Relaxed structures from a DFT study of Hg on Zn's site at the I2 stacking fault on (0001) in ZnO (P63mc)

They can include metastable forms and reference structures, such as a clean host or a free molecule. Learned potentials proposed many of the starting structures, and made any amorphous part.

A guest at one site (HgO120Zn119), relaxed in r2SCAN:
240
Lattice="9.7068 -5.6042 0 0 11.2085 0 -1.6178 -0.934 26.0828" pbc="T T T"
O 4.855 -2.801 1.964
O 8.092 -2.803 1.963
O 0.002 0 1.965
O 3.237 0.001 1.965
O 6.472 0 1.962
O 1.619 2.802 1.965
O 4.853 2.801 1.961
O 8.089 2.803 1.964
O 0.002 5.604 1.964
O 3.236 5.604 1.962
O 6.472 5.604 1.964
O 1.619 8.409 1.963
Zn 6.473 -3.736 2.588
Zn 1.619 -0.933 2.593
Zn 4.854 -0.933 2.592
Zn 8.09 -0.934 2.587
Zn 0.002 1.868 2.594
Zn 3.237 1.868 2.593
Zn 6.471 1.868 2.588
Zn 1.619 4.67 2.592
Zn 4.854 4.669 2.588
Zn 8.09 4.67 2.592
Zn 0.002 7.473 2.588
Zn 3.236 7.473 2.587
O 6.475 -3.736 4.562
O 1.619 -0.933 4.569
O 4.855 -0.934 4.568
O 8.091 -0.935 4.562
O 0.001 1.868 4.569
O 3.237 1.868 4.569
O 6.47 1.869 4.562
O 1.619 4.671 4.568
O 4.854 4.669 4.562
O 8.09 4.67 4.568
O 0.002 7.474 4.562
O 3.236 7.474 4.562
Zn 4.855 -2.805 5.189
Zn 8.089 -2.801 5.195
Zn 0.001 0 5.195
Zn 3.237 0 5.195
Zn 6.476 0.001 5.189
Zn 1.619 2.803 5.195
Zn 4.856 2.803 5.195
Zn 8.089 2.799 5.189
Zn -0.001 5.607 5.189
Zn 3.24 5.607 5.189
Zn 6.469 5.606 5.189
Zn 1.619 8.405 5.195
O 4.858 -2.811 7.162
O 8.089 -2.801 7.171
O -0.002 -0.001 7.172
O 3.239 -0.001 7.172
O 6.481 0.002 7.162
O 1.619 2.806 7.172
O 4.855 2.803 7.171
O 8.086 2.794 7.162
O -0.005 5.612 7.162
O 3.242 5.612 7.162
O 6.463 5.606 7.162
O 1.619 8.406 7.171
Zn 6.474 -3.739 7.803
Zn 1.619 -0.936 7.794
Zn 4.867 -0.941 7.774
Zn 8.094 -0.933 7.803
Zn -0.001 1.87 7.795
Zn 3.238 1.87 7.795
Zn 6.47 1.865 7.803
Zn 1.619 4.686 7.774
Zn 4.85 4.671 7.803
Zn 8.077 4.663 7.774
Zn -0.001 7.476 7.803
Zn 3.238 7.476 7.803
O 4.889 -0.953 9.742
O 1.618 4.711 9.742
O 8.055 4.651 9.742
O 6.484 -3.746 9.778
O 1.618 -0.928 9.774
O 8.104 -0.938 9.779
O 0.005 1.866 9.774
O 3.231 1.866 9.775
O 6.46 1.858 9.779
O 4.839 4.666 9.779
O -0.003 7.488 9.778
O 3.239 7.488 9.778
Zn 4.868 -2.805 10.409
Zn 8.096 -2.805 10.414
Zn -0.032 -0.018 10.352
Zn 3.269 -0.018 10.352
Zn 6.482 -0.01 10.409
Zn 1.618 2.841 10.352
Zn 4.847 2.799 10.414
Zn 8.075 2.799 10.409
Zn 0.005 5.619 10.409
Zn 3.232 5.619 10.409
Zn 6.462 5.594 10.409
Zn 1.618 8.414 10.414
O -0.208 -0.12 12.312
O 3.444 -0.12 12.312
O 1.618 3.044 12.311
O 4.887 -2.826 12.389
O 8.095 -2.805 12.399
O 6.509 -0.016 12.389
O 4.848 2.799 12.399
O 8.056 2.778 12.389
O -0.004 5.646 12.389
O 3.24 5.646 12.389
O 6.434 5.588 12.389
O 1.618 8.413 12.399
Zn 8.025 -4.665 13.036
Zn 3.263 -1.926 13.036
Zn 6.475 -1.87 13.033
Hg 1.618 0.935 13.005
Zn 4.918 0.94 13.036
Zn 8.089 0.934 13.044
Zn 6.467 3.734 13.033
Zn -0.037 3.79 13.036
Zn 3.272 3.79 13.036
Zn 1.618 6.543 13.033
Zn 4.854 6.539 13.044
Zn -0.027 9.282 13.036
O 8.082 -4.666 15.018
O 3.236 -1.876 15.018
O 6.468 -1.866 15.018
O 4.86 0.938 15.018
O 8.089 0.934 15.025
O -0.007 3.74 15.018
O 3.242 3.74 15.018
O 6.475 3.738 15.018
O 1.618 6.534 15.018
O 4.853 6.538 15.025
O 0 9.333 15.018
O 1.618 0.934 15.266
Zn 4.848 -0.931 15.65
Zn 1.618 4.664 15.65
Zn 8.094 4.673 15.65
Zn 6.465 -3.731 15.657
Zn 1.618 -0.976 15.693
Zn 8.081 -0.931 15.657
Zn -0.036 1.889 15.693
Zn 3.272 1.889 15.693
Zn 6.477 1.874 15.657
Zn 4.861 4.673 15.657
Zn 0.002 7.465 15.657
Zn 3.234 7.465 15.657
O 6.469 -3.735 17.631
O 4.854 -0.934 17.627
O 8.087 -0.932 17.631
O 6.474 1.869 17.631
O 1.618 4.671 17.627
O 4.856 4.672 17.631
O 8.089 4.67 17.627
O -0.001 7.469 17.631
O 3.237 7.47 17.631
O 1.618 -0.956 17.668
O -0.019 1.879 17.668
O 3.255 1.879 17.668
Zn 1.618 0.934 18.237
Zn 8.079 -4.676 18.274
Zn 3.246 -1.874 18.274
Zn 6.471 -1.868 18.261
Zn 4.864 0.929 18.274
Zn 8.089 0.934 18.263
Zn 0 3.748 18.274
Zn 3.236 3.748 18.274
Zn 6.471 3.736 18.261
Zn 1.618 6.538 18.261
Zn 4.854 6.538 18.263
Zn -0.01 9.334 18.274
O 8.085 -4.673 20.247
O 3.241 -1.871 20.247
O 6.472 -1.868 20.236
O 1.619 0.934 20.226
O 4.859 0.932 20.247
O 8.09 0.934 20.238
O 0.001 3.742 20.247
O 3.237 3.742 20.247
O 6.472 3.736 20.236
O 1.619 6.539 20.236
O 4.854 6.538 20.238
O -0.004 9.338 20.247
Zn 6.47 -3.734 20.87
Zn 1.619 -0.931 20.857
Zn 4.857 -0.935 20.873
Zn 8.087 -0.933 20.87
Zn 0.004 1.867 20.857
Zn 3.233 1.866 20.858
Zn 6.474 1.87 20.87
Zn 1.619 4.673 20.873
Zn 4.857 4.671 20.87
Zn 8.087 4.669 20.873
Zn 0.001 7.47 20.87
Zn 3.236 7.47 20.87
O 6.471 -3.735 22.844
O 1.619 -0.934 22.836
O 4.855 -0.935 22.846
O 8.089 -0.934 22.844
O 0.001 1.868 22.836
O 3.236 1.868 22.836
O 6.473 1.869 22.844
O 1.619 4.671 22.846
O 4.856 4.671 22.844
O 8.089 4.67 22.846
O 0.001 7.471 22.844
O 3.236 7.471 22.844
Zn 8.092 -4.669 23.468
Zn 3.234 -1.867 23.467
Zn 6.472 -1.868 23.473
Zn 1.618 0.934 23.465
Zn 4.853 0.936 23.467
Zn 8.09 0.934 23.472
Zn 0 3.734 23.467
Zn 3.237 3.734 23.467
Zn 6.472 3.736 23.473
Zn 1.619 6.539 23.473
Zn 4.854 6.538 23.472
Zn 0.003 9.341 23.468
O 8.091 -4.67 25.443
O 3.235 -1.867 25.443
O 6.473 -1.868 25.447
O 1.618 0.934 25.441
O 4.854 0.935 25.443
O 8.09 0.934 25.446
O 0.001 3.735 25.443
O 3.237 3.736 25.443
O 6.473 3.737 25.447
O 1.619 6.539 25.447
O 4.855 6.538 25.446
O 0.002 9.341 25.443
Zn 3.237 -3.735 26.072
Zn 6.474 -3.737 26.071
Zn -1.616 -0.933 26.072
Zn 1.619 -0.933 26.072
Zn 4.853 -0.934 26.07
Zn 0.002 1.868 26.072
Zn 3.235 1.867 26.069
Zn 6.471 1.868 26.072
Zn -1.615 4.67 26.072
Zn 1.619 4.669 26.07
Zn 4.854 4.67 26.072
Zn 0.001 7.474 26.071

A guest at one site (HgO120Zn119), relaxed in r2SCAN:
240
Lattice="9.7068 -5.6042 0 0 11.2085 0 -1.6178 -0.934 26.0828" pbc="T T T"
O 4.853 -2.802 1.953
O 8.091 -2.803 1.961
O 0 0 1.964
O 3.234 -0.002 1.961
O 6.471 0 1.955
O 1.616 2.802 1.96
O 4.854 2.802 1.953
O 8.088 2.804 1.961
O 0 5.603 1.953
O 3.236 5.604 1.955
O 6.472 5.602 1.961
O 1.619 8.408 1.961
Zn 6.469 -3.735 2.581
Zn 1.617 -0.934 2.593
Zn 4.855 -0.936 2.583
Zn 8.089 -0.932 2.584
Zn 0 1.867 2.593
Zn 3.237 1.869 2.581
Zn 6.469 1.867 2.584
Zn 1.617 4.672 2.583
Zn 4.851 4.668 2.584
Zn 8.09 4.67 2.593
Zn 0 7.47 2.581
Zn 3.238 7.471 2.584
O 6.467 -3.733 4.554
O 1.617 -0.933 4.571
O 4.857 -0.937 4.557
O 8.09 -0.929 4.557
O 0 1.867 4.571
O 3.24 1.871 4.554
O 6.467 1.866 4.557
O 1.617 4.675 4.557
O 4.85 4.667 4.557
O 8.09 4.671 4.571
O 0 7.467 4.554
O 3.241 7.471 4.557
Zn 4.853 -2.802 5.196
Zn 8.081 -2.797 5.178
Zn 0 0 5.202
Zn 3.245 0.004 5.178
Zn 6.471 0 5.191
Zn 1.626 2.807 5.178
Zn 4.855 2.803 5.196
Zn 8.089 2.792 5.178
Zn 0 5.603 5.196
Zn 3.236 5.604 5.191
Zn 6.463 5.608 5.178
Zn 1.619 8.396 5.178
O 8.07 -2.793 7.15
O 8.09 2.781 7.15
O 6.454 5.615 7.15
O 4.849 -2.8 7.171
O 0 0 7.193
O 3.253 0.011 7.15
O 6.471 0 7.163
O 1.636 2.812 7.15
O 4.858 2.805 7.171
O 0 5.599 7.171
O 3.236 5.604 7.163
O 1.617 8.385 7.15
Zn 1.645 -0.95 7.749
Zn 0 1.899 7.749
Zn 8.062 4.655 7.75
Zn 6.468 -3.734 7.799
Zn 4.857 -0.932 7.801
Zn 8.086 -0.932 7.801
Zn 3.239 1.87 7.799
Zn 6.471 1.864 7.801
Zn 1.621 4.672 7.801
Zn 4.85 4.672 7.801
Zn 0 7.468 7.799
Zn 3.236 7.468 7.801
O 1.82 -1.051 9.702
O 0 2.101 9.702
O 7.888 4.554 9.702
O 6.474 -3.738 9.78
O 4.889 -0.946 9.776
O 8.082 -0.898 9.776
O 6.443 1.844 9.776
O 3.233 1.866 9.78
O 1.625 4.707 9.776
O 4.818 4.658 9.776
O 3.264 7.448 9.776
O 0 7.476 9.78
Zn 4.853 -2.802 10.412
Zn 8.052 -2.755 10.422
Hg 0.002 0 10.444
Zn 3.295 0.008 10.422
Zn 6.471 0 10.43
Zn 8.066 2.747 10.422
Zn 1.654 2.85 10.422
Zn 4.854 2.802 10.412
Zn 0 5.604 10.412
Zn 3.236 5.604 10.43
Zn 6.412 5.612 10.422
Zn 1.641 8.351 10.422
O 4.847 -2.799 12.398
O 8.08 -2.801 12.405
O 3.241 0.007 12.405
O 6.471 0 12.412
O 1.626 2.803 12.405
O 4.859 2.805 12.398
O 8.092 2.794 12.405
O 0 5.597 12.398
O 3.235 5.604 12.412
O 6.466 5.611 12.405
O 1.614 8.398 12.405
O 0 0 12.68
Zn 3.229 -1.864 13.033
Zn 6.46 -1.866 13.042
Zn 4.86 0.942 13.042
Zn 8.093 0.924 13.042
Zn 0 3.729 13.033
Zn 3.246 3.738 13.042
Zn 6.477 3.74 13.033
Zn 1.614 6.528 13.042
Zn 4.846 6.547 13.042
Zn 8.048 -4.647 13.095
Zn 1.658 0.957 13.095
Zn 0 9.293 13.095
O 3.23 -1.865 15.016
O 6.463 -1.865 15.022
O 4.86 0.939 15.022
O 8.09 0.925 15.022
O 0 3.73 15.016
O 3.243 3.739 15.022
O 6.476 3.739 15.016
O 1.616 6.53 15.022
O 4.847 6.544 15.022
O 8.068 -4.658 15.073
O 1.639 0.946 15.073
O 0 9.316 15.073
Zn 6.45 -3.724 15.676
Zn 1.615 -0.933 15.664
Zn 4.846 -0.929 15.651
Zn 8.088 -0.943 15.651
Zn 0 1.865 15.664
Zn 3.257 1.88 15.676
Zn 6.48 1.872 15.651
Zn 1.619 4.661 15.651
Zn 4.861 4.676 15.651
Zn 8.091 4.671 15.663
Zn 0 7.447 15.676
Zn 3.227 7.476 15.651
O 6.463 -3.732 17.647
O 1.619 -0.935 17.64
O 4.852 -0.933 17.627
O 8.088 -0.937 17.627
O 0 1.869 17.64
O 3.243 1.872 17.647
O 6.473 1.868 17.627
O 1.618 4.668 17.627
O 4.855 4.672 17.627
O 8.087 4.669 17.64
O 0 7.463 17.647
O 3.233 7.472 17.627
Zn 8.087 -4.669 18.259
Zn 3.237 -1.869 18.261
Zn 6.469 -1.863 18.264
Zn 1.62 0.935 18.259
Zn 4.859 0.933 18.264
Zn 8.085 0.929 18.264
Zn 0 3.738 18.261
Zn 3.238 3.742 18.264
Zn 6.47 3.735 18.261
Zn 1.622 6.533 18.264
Zn 4.847 6.537 18.264
Zn 0 9.337 18.259
O 8.088 -4.67 20.236
O 3.237 -1.869 20.236
O 6.471 -1.866 20.237
O 1.619 0.934 20.236
O 4.856 0.933 20.237
O 8.087 0.932 20.237
O 0 3.737 20.236
O 3.236 3.738 20.237
O 6.47 3.735 20.235
O 1.619 6.537 20.237
O 4.851 6.537 20.237
O 0 9.339 20.236
Zn 6.471 -3.736 20.861
Zn 1.617 -0.934 20.861
Zn 4.853 -0.934 20.865
Zn 8.089 -0.935 20.866
Zn 0 1.867 20.861
Zn 3.236 1.868 20.861
Zn 6.472 1.869 20.866
Zn 1.618 4.669 20.865
Zn 4.855 4.67 20.866
Zn 8.089 4.67 20.861
Zn 0 7.472 20.861
Zn 3.235 7.473 20.866
O 6.471 -3.737 22.837
O 1.617 -0.935 22.836
O 4.853 -0.934 22.839
O 8.089 -0.934 22.84
O -0.001 1.867 22.836
O 3.235 1.868 22.837
O 6.472 1.869 22.84
O 1.618 4.67 22.839
O 4.854 4.67 22.84
O 8.089 4.67 22.837
O 0 7.472 22.837
O 3.236 7.472 22.84
Zn 8.089 -4.671 23.465
Zn 3.234 -1.867 23.465
Zn 6.471 -1.87 23.465
Zn 1.617 0.933 23.464
Zn 4.854 0.934 23.465
Zn 8.09 0.935 23.466
Zn 0 3.734 23.465
Zn 3.236 3.736 23.465
Zn 6.473 3.737 23.468
Zn 1.617 6.538 23.465
Zn 4.854 6.538 23.466
Zn -0.001 9.34 23.465
O 8.089 -4.672 25.44
O 3.234 -1.867 25.439
O 6.471 -1.87 25.439
O 1.617 0.933 25.439
O 4.855 0.934 25.439
O 8.089 0.935 25.441
O 0 3.734 25.439
O 3.237 3.737 25.439
O 6.472 3.737 25.442
O 1.616 6.538 25.439
O 4.855 6.538 25.441
O -0.001 9.341 25.44
Zn 6.473 -3.737 26.069
Zn -1.617 -0.934 26.071
Zn 1.617 -0.935 26.068
Zn 4.853 -0.934 26.064
Zn 8.089 -0.935 26.062
Zn -0.001 1.867 26.068
Zn 3.236 1.868 26.062
Zn 6.471 1.869 26.069
Zn 1.618 4.67 26.064
Zn 4.854 4.669 26.069
Zn 0 7.473 26.069
Zn 3.235 7.472 26.062

A guest at one site (HgO120Zn119), relaxed in r2SCAN:
240
Lattice="9.7068 -5.6042 0 0 11.2085 0 -1.6178 -0.934 26.0828" pbc="T T T"
O 4.854 -2.802 1.971
O 8.09 -2.802 1.97
O 0 0 1.971
O 3.236 0 1.967
O 6.472 0 1.967
O 1.618 2.802 1.967
O 4.854 2.802 1.965
O 8.089 2.802 1.966
O 0 5.604 1.971
O 3.237 5.604 1.967
O 6.471 5.604 1.966
O 1.619 8.407 1.97
Zn 6.472 -3.737 2.594
Zn 1.619 -0.934 2.596
Zn 4.854 -0.933 2.594
Zn 8.089 -0.934 2.596
Zn 0.001 1.869 2.596
Zn 3.237 1.868 2.594
Zn 6.471 1.868 2.594
Zn 1.619 4.67 2.594
Zn 4.854 4.67 2.594
Zn 8.088 4.67 2.595
Zn 0 7.473 2.594
Zn 3.236 7.472 2.596
O 6.472 -3.736 4.568
O 1.618 -0.934 4.571
O 4.855 -0.933 4.57
O 8.09 -0.934 4.571
O 0.001 1.868 4.571
O 3.237 1.868 4.569
O 6.472 1.868 4.569
O 1.619 4.671 4.57
O 4.854 4.67 4.569
O 8.089 4.67 4.57
O 0.001 7.473 4.568
O 3.236 7.473 4.571
Zn 4.856 -2.802 5.196
Zn 8.089 -2.803 5.197
Zn 0 -0.001 5.198
Zn 3.237 0 5.196
Zn 6.473 0 5.198
Zn 1.619 2.802 5.196
Zn 4.854 2.802 5.196
Zn 8.09 2.801 5.196
Zn 0.002 5.606 5.196
Zn 3.237 5.605 5.198
Zn 6.471 5.605 5.196
Zn 1.617 8.406 5.197
O 4.858 -2.802 7.17
O 8.088 -2.805 7.171
O -0.002 -0.002 7.173
O 3.236 0 7.171
O 6.475 -0.001 7.173
O 1.619 2.802 7.171
O 4.854 2.802 7.171
O 8.091 2.799 7.17
O 0.003 5.607 7.17
O 3.237 5.607 7.173
O 6.47 5.607 7.17
O 1.615 8.406 7.171
Zn 6.472 -3.736 7.808
Zn 1.618 -0.935 7.796
Zn 4.855 -0.935 7.797
Zn 8.095 -0.937 7.795
Zn 0 1.868 7.796
Zn 3.237 1.868 7.798
Zn 6.473 1.868 7.797
Zn 1.618 4.671 7.797
Zn 4.855 4.671 7.797
Zn 8.084 4.667 7.795
Zn 0.001 7.472 7.808
Zn 3.237 7.479 7.795
O 6.472 -3.736 9.784
O 1.617 -0.932 9.771
O 4.856 -0.932 9.771
O 8.105 -0.943 9.768
O 0.002 1.866 9.771
O 3.237 1.868 9.773
O 6.471 1.866 9.771
O 1.621 4.671 9.771
O 4.852 4.671 9.771
O 8.074 4.661 9.769
O 0.001 7.472 9.784
O 3.237 7.49 9.768
Zn 4.855 -2.796 10.414
Zn 8.094 -2.806 10.413
Zn -0.013 -0.008 10.381
Zn 3.236 -0.002 10.397
Zn 6.486 -0.008 10.381
Zn 1.617 2.803 10.397
Zn 4.856 2.803 10.398
Zn 8.085 2.799 10.414
Zn 0.006 5.602 10.414
Zn 3.237 5.62 10.381
Zn 6.467 5.602 10.414
Zn 1.618 8.412 10.413
O 4.856 -2.786 12.394
O 8.103 -2.812 12.394
O -0.035 -0.02 12.353
O 3.236 0.005 12.382
O 6.507 -0.02 12.353
O 1.623 2.8 12.382
O 4.85 2.8 12.382
O 8.077 2.792 12.394
O 0.016 5.598 12.394
O 3.236 5.645 12.353
O 6.457 5.598 12.394
O 1.616 8.423 12.394
Zn 8.08 -4.681 13.024
Zn 3.236 -1.858 13.031
Zn 6.487 -1.871 13.024
Zn 1.586 0.915 12.96
Zn 4.887 0.915 12.96
Zn 8.1 0.923 13.024
Zn 0.009 3.731 13.031
Zn 6.463 3.731 13.032
Zn 3.236 3.774 12.96
Zn 1.623 6.553 13.024
Zn 4.85 6.553 13.024
Zn -0.014 9.337 13.024
O 1.409 0.813 14.918
O 5.063 0.813 14.918
O 3.236 3.977 14.918
O 8.051 -4.689 15.004
O 3.236 -1.857 15.017
O 6.507 -1.892 15.004
O 8.128 0.916 15.004
O 0.01 3.731 15.017
O 6.462 3.731 15.017
O 1.615 6.58 15.004
O 4.857 6.58 15.004
O -0.034 9.316 15.004
Zn 1.587 -0.988 15.65
Zn 4.885 -0.989 15.65
Zn 8.096 -0.938 15.647
Zn -0.062 1.868 15.65
Hg 3.236 1.868 15.608
Zn 6.534 1.868 15.65
Zn 1.587 4.724 15.65
Zn 4.886 4.724 15.65
Zn 8.083 4.666 15.647
Zn 3.236 7.48 15.647
Zn 6.472 -3.736 15.656
Zn 0.001 7.472 15.656
O 6.472 -3.736 17.633
O 1.612 -0.938 17.626
O 4.86 -0.938 17.626
O 8.094 -0.937 17.627
O -0.006 1.864 17.626
O 6.478 1.864 17.626
O 1.618 4.677 17.626
O 4.854 4.677 17.626
O 8.085 4.667 17.627
O 0 7.472 17.633
O 3.236 7.478 17.627
O 3.236 1.868 17.864
Zn 8.084 -4.676 18.264
Zn 3.236 -1.861 18.259
Zn 6.479 -1.87 18.264
Zn 1.583 0.914 18.301
Zn 4.889 0.914 18.301
Zn 8.095 0.928 18.264
Zn 0.006 3.733 18.259
Zn 6.466 3.733 18.259
Zn 3.236 3.776 18.301
Zn 1.62 6.546 18.264
Zn 4.852 6.546 18.264
Zn -0.007 9.338 18.264
O 8.087 -4.671 20.238
O 3.236 -1.868 20.236
O 6.474 -1.87 20.238
O 8.092 0.933 20.238
O 0 3.736 20.236
O 6.472 3.736 20.236
O 1.618 6.541 20.238
O 4.854 6.541 20.238
O -0.001 9.339 20.238
O 1.6 0.924 20.275
O 4.872 0.924 20.275
O 3.236 3.757 20.275
Zn 3.236 1.868 20.847
Zn 6.472 -3.736 20.869
Zn 1.617 -0.945 20.881
Zn 4.855 -0.945 20.881
Zn 8.089 -0.934 20.868
Zn -0.01 1.873 20.881
Zn 6.482 1.873 20.881
Zn 1.609 4.677 20.881
Zn 4.863 4.677 20.881
Zn 8.09 4.67 20.868
Zn 0 7.472 20.869
Zn 3.236 7.472 20.868
O 6.472 -3.736 22.844
O 8.089 -0.934 22.843
O 3.236 1.868 22.835
O 8.09 4.67 22.843
O 0 7.472 22.844
O 3.236 7.472 22.843
O 1.618 -0.939 22.854
O 4.854 -0.939 22.854
O -0.004 1.87 22.854
O 6.476 1.87 22.854
O 1.614 4.673 22.854
O 4.858 4.673 22.854
Zn 8.087 -4.672 23.477
Zn 3.236 -1.871 23.48
Zn 6.474 -1.869 23.476
Zn 1.621 0.935 23.466
Zn 4.851 0.935 23.465
Zn 8.092 0.932 23.477
Zn -0.002 3.737 23.48
Zn 3.236 3.733 23.465
Zn 6.474 3.738 23.479
Zn 1.618 6.541 23.476
Zn 4.853 6.541 23.477
Zn -0.003 9.339 23.477
O 1.618 0.934 25.444
O 4.853 0.934 25.443
O 3.236 3.736 25.443
O 8.088 -4.671 25.45
O 3.236 -1.869 25.453
O 6.473 -1.869 25.45
O 8.09 0.933 25.451
O 0 3.737 25.453
O 6.473 3.737 25.453
O 1.618 6.54 25.45
O 4.854 6.54 25.451
O -0.001 9.34 25.45
Zn 3.236 -3.736 26.08
Zn 6.472 -3.736 26.078
Zn -1.617 -0.934 26.08
Zn 1.618 -0.932 26.074
Zn 4.854 -0.932 26.074
Zn 0.002 1.867 26.074
Zn 3.236 1.868 26.072
Zn 6.47 1.867 26.074
Zn -1.618 4.67 26.08
Zn 1.62 4.67 26.074
Zn 4.852 4.67 26.074
Zn 0.001 7.472 26.078
